Relaxed structures: amorphous Fe65Co24B11

A learned potential made each cell by melting and quenching, and DFT then relaxed it at 0 K.

A cell of the glass, with its volume free (B11Co23Fe63), relaxed in r2SCAN:
97
Lattice="10.2381 0 0 0 10.2381 0 0 0 10.2381" pbc="T T T"
Fe 9.159 3.738 0.147
B 6.976 3.964 0.244
B 2.392 8.547 0.201
Co 7.297 1.921 0.408
B 9.772 5.836 0.362
Fe 3.012 2.721 0.617
Co 1.124 4.336 0.565
Fe 4.7 8.982 0.568
Fe 7.722 5.835 0.743
Fe 1.429 6.687 0.88
Fe 7.225 8.321 0.887
Fe 8.918 10.116 0.908
Fe 0.55 1.666 1.015
Fe 5.397 6.632 1.033
Fe 2.795 0.217 1.115
Co 4.935 1.392 1.067
Co 3.461 5.227 1.15
Fe 0.912 9.064 1.706
Fe 5.464 4.124 1.796
Fe 9.338 7.439 1.871
Co 6.722 0.211 2.011
B 8.458 1.706 2.065
Fe 3.248 7.842 2.143
Co 7.755 3.654 2.261
Co 9.778 5.177 2.373
Fe 1.856 3.781 2.615
Fe 5.68 8.331 2.816
Fe 4.326 0.03 2.946
B 2.563 5.876 2.857
Fe 9.817 0.308 3.049
Co 1.802 1.218 3.016
Co 3.81 2.358 3.013
Fe 7.199 6.288 2.971
Fe 10.001 2.848 3.145
Fe 7.978 8.88 3.223
Co 0.989 7.073 3.289
Fe 6.109 2.129 3.408
Co 4.744 6.34 3.369
B 10.086 8.659 3.78
Co 3.625 4.453 3.952
Fe 1.983 9.2 3.955
Fe 8.227 1.534 4.268
Fe 5.983 4.538 4.44
Fe 8.523 4.573 4.369
Fe 9.037 6.945 4.497
Co 6.215 10.034 4.507
Fe 1.014 5.071 4.603
Fe 2.815 6.871 4.796
Co 4.389 8.598 4.862
Fe 3.194 0.723 5.016
Fe 1.977 2.739 4.96
Fe 6.682 7.632 5.17
Fe 0.5 0.657 5.31
Co 4.689 2.501 5.436
Fe 8.733 9.398 5.365
Fe 9.813 3.033 5.526
B 6.535 1.329 5.632
Fe 0.594 7.904 5.738
Co 7.257 3.205 5.902
Co 4.92 6.219 5.855
Fe 3.354 4.457 6.2
Co 2.503 8.986 6.442
Fe 7.352 5.534 6.539
Fe 9.937 5.764 6.591
Fe 8.386 1.288 6.829
Fe 4.438 0.137 6.89
Fe 1.327 3.874 7.037
Fe 6.783 9.595 6.995
Fe 2.249 6.358 7.113
B 0.142 1.937 7.208
Fe 8.491 7.682 7.155
Fe 5.382 4.156 7.255
Fe 1.779 0.744 7.515
Fe 5.894 1.832 7.456
Fe 4.707 7.962 7.518
Fe 9.955 9.664 7.48
Fe 9.325 3.686 7.76
B 4.199 5.871 7.757
Fe 3.539 2.301 7.974
Co 1.428 8.058 8.475
Co 7.278 3.371 8.575
B 7.342 1.281 8.697
Fe 0.674 5.511 8.828
Fe 8.388 5.735 8.767
Fe 3.105 4.547 8.932
Co 3.275 9.657 8.912
Fe 1.143 2.71 9.045
Co 6.65 7.634 8.971
Co 8.077 9.664 9.034
Fe 9.323 1.548 9.095
Fe 5.595 0.247 9.231
Fe 5.711 5.436 9.251
Fe 3.523 7.011 9.502
B 2.372 1.16 9.563
Fe 5.163 3.08 9.676
Fe 9.471 7.812 9.656
Fe 0.789 9.966 9.721

A cell of the glass, with its volume free (B11Co25Fe67), relaxed in r2SCAN:
103
Lattice="10.4277 0 0 0 10.4277 0 0 0 10.4277" pbc="T T T"
Co 5.123 3.676 0.019
Co 3.053 5.192 0.057
B 7.226 8.934 0.057
Co 7.374 3.825 0.311
B 3.385 8.686 0.367
Fe 1.024 0.967 0.459
Fe 5.34 5.968 0.48
B 10.388 9.243 0.517
Fe 6.446 0.112 1.016
Fe 2.846 2.676 1.08
Fe 3.858 0.195 1.229
Fe 8.297 1.672 1.208
Co 5.205 8.381 1.225
Fe 10.015 3.24 1.33
Co 7.334 7.106 1.343
Co 1.759 9.28 1.31
Fe 8.936 5.453 1.36
Fe 0.155 7.272 1.531
Fe 1.305 4.949 1.617
Fe 3.016 6.911 1.644
Fe 8.605 9.115 1.743
Fe 5.774 2.311 1.866
B 6.159 4.652 1.988
Fe 10.107 0.442 2.283
Fe 4.015 4.537 2.262
Co 7.768 3.565 2.655
Fe 1.071 2.417 2.948
Fe 5.305 6.534 2.923
Co 2.275 0.414 3.052
Fe 7.65 0.48 3.204
Co 3.843 2.121 3.217
Fe 3.506 8.664 3.19
Fe 5.204 0.15 3.335
Fe 6.649 8.592 3.251
Fe 0.632 8.908 3.341
Fe 9.929 4.799 3.447
Fe 9.152 7.307 3.357
Fe 7.468 5.709 3.545
Fe 9.244 2.358 3.82
Fe 2.109 4.315 3.808
Fe 1.27 6.637 3.755
Fe 5.699 4.053 4.043
B 3.807 3.615 4.524
Fe 3.662 5.979 4.51
Co 6.937 2.138 4.589
Fe 8.816 9.304 4.57
B 1.813 9.829 4.724
Fe 0.182 0.686 4.787
Fe 2.35 1.998 5.141
Co 5 8.123 5.072
B 8.432 0.877 5.231
Co 7.333 7.359 5.23
Fe 0.391 3.593 5.31
Co 2.54 8.057 5.314
Fe 3.771 10.317 5.263
Fe 8.129 4.183 5.438
Fe 4.835 1.983 5.563
Fe 9.501 6.223 5.563
Fe 6.601 9.995 5.595
Fe 5.821 5.639 5.867
Fe 0.238 8.356 5.863
B 6.225 3.451 6.128
Fe 1.446 5.797 6.066
B 0.87 1.58 6.538
Fe 3.63 4.178 6.505
Fe 9.368 2.388 6.712
Co 1.637 10.136 6.72
Fe 7.189 1.585 6.896
Co 3.828 6.629 6.856
Fe 9.371 10.421 6.851
Fe 8.448 8.292 7.145
Fe 5.894 7.926 7.301
Co 3.859 9.097 7.282
Fe 1.476 3.339 7.416
Fe 7.708 6.079 7.36
Fe 3.042 1.46 7.473
Fe 5.275 0.408 7.63
Fe 9.814 4.579 7.643
Fe 1.947 7.891 7.646
Co 5.244 2.84 7.874
Fe 7.385 3.781 7.978
Fe 10.238 6.843 7.991
B 8.671 1.218 8.414
Fe 2.067 5.556 8.4
Fe 0.486 1.233 8.518
Fe 5.31 5.354 8.469
Co 7.395 9.881 8.523
Fe 0.144 9.235 8.625
Fe 3.348 3.477 8.946
Fe 3.949 7.371 9.25
Fe 2.662 9.978 9.231
Co 6.58 7.387 9.419
B 2.357 1.723 9.508
Fe 6.806 1.745 9.537
Co 9.212 2.823 9.528
Co 8.197 5.599 9.515
Co 5.164 9.452 9.56
Co 4.428 1.434 9.784
Fe 1.073 3.431 9.788
Co 0.138 5.546 10.033
Fe 1.512 7.587 10.033
Fe 9.039 7.808 9.998
Co 9.023 0.091 10.115

A cell of the glass, with its volume free (B11Co23Fe63), relaxed in r2SCAN:
97
Lattice="10.2386 0 0 0 10.2386 0 0 0 10.2386" pbc="T T T"
Fe 7.857 9.628 0.102
Fe 4.967 5.722 0.178
Fe 2.651 6.34 0.333
Fe 6.73 7.321 0.253
Fe 2.483 2.018 0.394
Co 7.093 4.876 0.356
Fe 5.065 3.113 0.455
Co 9.333 8.047 0.639
Fe 6.484 1.215 0.703
Co 9.334 4.026 0.685
Fe 2.939 9.608 0.909
Fe 0.39 6.094 1.027
Fe 0.445 10.096 0.993
Fe 5.406 9.296 1.24
Fe 0.193 2.159 1.747
Fe 1.585 4.213 1.663
Fe 4.298 1.151 1.844
Fe 8.407 6.071 1.925
Fe 7.857 2.901 1.991
Fe 4.264 7.326 1.988
Co 8.565 0.359 2.058
Fe 3.998 4.725 2.135
Fe 1.653 8.119 2.083
Fe 7.36 8.329 2.309
B 2.397 6.123 2.431
Fe 6.173 5.701 2.802
Co 2.094 0.684 2.897
Fe 5.73 2.944 2.886
Co 9.616 8.328 2.914
Co 2.988 2.852 2.953
Fe 6.366 0.472 3.12
Co 9.587 4.427 3.131
Fe 3.802 9.325 3.373
Fe 0.542 6.462 3.529
Fe 10.206 0.251 3.752
B 2.569 7.273 3.797
Co 8.627 1.966 4.017
Fe 5.801 8.027 4.007
Fe 0.736 2.896 4.102
Co 4.152 6.187 4.185
Fe 4.396 1.438 4.269
Fe 2.251 4.813 4.252
Fe 7.528 4.248 4.366
Fe 7.965 6.762 4.364
Fe 1.58 8.887 4.442
Co 7.924 9.506 4.375
Fe 4.849 3.908 4.848
Fe 9.702 8.091 5.335
Co 5.371 9.891 5.375
Fe 2.831 2.724 5.475
Fe 9.917 5.417 5.501
Co 2.957 0.202 5.63
Fe 6.893 1.455 5.623
Fe 5.917 6.072 5.701
Fe 3.835 7.968 5.697
Fe 0.95 1.345 5.799
Co 1.75 6.661 5.775
Fe 9.096 3.224 6.037
Co 9.108 0.388 6.077
Fe 6.881 8.451 6.46
Fe 6.633 3.643 6.571
Fe 1.284 3.943 6.712
Fe 3.609 5.146 6.711
Fe 4.631 1.898 6.836
Fe 1.198 9.257 6.87
Fe 7.971 5.781 6.969
B 9.114 8.899 7.128
B 5.94 0.227 7.255
B 8.064 2.076 7.388
Fe 10.215 7.119 7.505
Fe 4.032 9.629 7.523
B 9.805 4.84 7.665
Co 10.06 1.825 7.838
Fe 2.731 7.562 7.847
Fe 2.367 1.966 7.93
Fe 7.852 0.116 7.961
Co 5.536 6.925 8.005
Fe 5.511 4.485 8.437
Co 8.212 3.779 8.528
Co 1.513 5.593 8.459
Fe 6.324 1.945 8.57
Fe 8.085 7.852 8.57
B 3.766 5.987 8.715
B 4.263 2.626 8.81
B 7.102 5.892 8.889
Fe 9.956 9.759 8.856
Co 5.993 9.324 8.966
Co 2.089 10.057 9.022
Fe 0.627 3.521 9.311
Co 9.166 5.909 9.39
Fe 3.093 4.149 9.529
Co 4.35 0.689 9.618
B 0.752 1.346 9.639
Fe 1.122 7.962 9.658
Fe 4.152 8.089 9.679
Fe 8.858 1.675 9.957
B 7.222 2.99 10.172

A cell of the glass, with its volume free (B11Co25Fe67), relaxed in r2SCAN:
103
Lattice="10.46 0 0 0 10.46 0 0 0 10.46" pbc="T T T"
Fe 6.381 9.56 0
Co 2.499 3.927 0.234
Co 5.938 3.184 0.362
B 6.526 6.849 0.505
Co 0.123 2.897 0.715
Fe 10.24 9.296 0.67
Fe 1.601 0.281 0.807
Fe 2.527 6.317 0.79
Fe 3.668 1.813 0.892
Fe 4.069 9.748 0.894
B 9.447 4.676 1.005
Fe 0.187 6.934 1.147
Fe 7.331 4.985 1.212
Fe 4.863 5.499 1.154
Fe 8.177 7.913 1.226
Fe 8.113 2.585 1.471
Fe 8.062 10.319 1.848
Fe 5.842 1.036 1.861
Fe 0.976 4.804 1.926
Fe 2.076 8.488 2.096
Fe 6.005 8.827 2.249
B 2.939 0.346 2.331
Fe 10.051 0.964 2.292
Fe 1.72 2.167 2.314
Co 3.436 3.954 2.352
Fe 8.968 5.916 2.652
Co 4.191 7.447 2.671
Fe 5.777 3.612 2.76
Fe 6.486 6.457 2.947
Co 10.201 8.708 2.909
Fe 9.842 3.432 2.991
Fe 2.58 5.941 3.334
B 4.616 5.405 3.382
Fe 4.002 1.674 3.549
Co 1.42 10.302 3.55
Fe 7.896 1.857 3.724
Fe 8.024 8.372 3.672
Fe 3.927 9.623 3.734
Co 7.794 4.243 3.911
Fe 0.299 6.504 3.939
Fe 1.657 3.745 4.03
Co 6.511 10.398 3.998
Co 9.145 0.04 4.466
Fe 0.481 1.701 4.543
Fe 1.955 8.009 4.714
Fe 5.728 8.116 4.801
Co 5.746 2.508 4.862
Co 6.021 5.256 4.913
Fe 3.883 4.027 5.054
Co 9.874 4.538 5.096
Fe 4.043 6.506 5.231
Fe 8.238 6.48 5.196
Fe 10.01 8.543 5.381
Fe 2.709 1.835 5.607
Co 1.765 5.24 5.732
Fe 5.123 0.065 5.94
Fe 9.285 2.403 5.877
B 0.972 3.253 5.985
Fe 7.515 9.098 6.015
Co 1.145 10.305 5.963
Co 7.331 1.099 6.054
Fe 7.326 3.62 6.228
Co 3.555 8.913 6.215
Fe 0.022 6.55 6.495
B 2.492 7.019 6.53
Co 6.44 6.716 6.755
Fe 4.802 2.228 7.013
B 3.3 5.499 7.026
B 5.641 8.712 7.024
Fe 9.425 10.273 7.142
Fe 5.194 4.69 7.202
Fe 1.435 8.53 7.367
Co 0.621 1.838 7.452
Fe 10.347 4.199 7.549
Fe 2.506 3.607 7.56
Fe 2.972 0.591 7.668
Fe 8.784 7.786 7.656
Fe 8.05 5.23 7.815
Fe 4.254 7.235 7.787
Fe 6.732 10.388 8.034
Fe 8.615 1.927 8.117
Fe 1.67 6.126 8.259
B 9.918 6.045 8.386
Co 6.545 2.945 8.465
Fe 4.464 9.417 8.681
Fe 6.63 7.774 8.868
Fe 0.899 10.238 8.873
B 10.321 2.869 9.122
Fe 4.237 3.254 9.222
Fe 3.705 5.501 9.216
Fe 0.116 7.726 9.296
Co 6.182 5.364 9.406
Co 8.614 9.546 9.392
Fe 5.031 1.066 9.57
Fe 1.821 2.019 9.551
B 2.997 0.197 9.76
Co 8.464 3.676 9.822
Fe 0.397 4.919 9.877
Fe 2.334 8.471 9.95
Fe 8.564 6.273 10.034
Co 7.325 1.268 10.14
Fe 9.682 1.067 10.198
Co 4.667 7.555 10.414
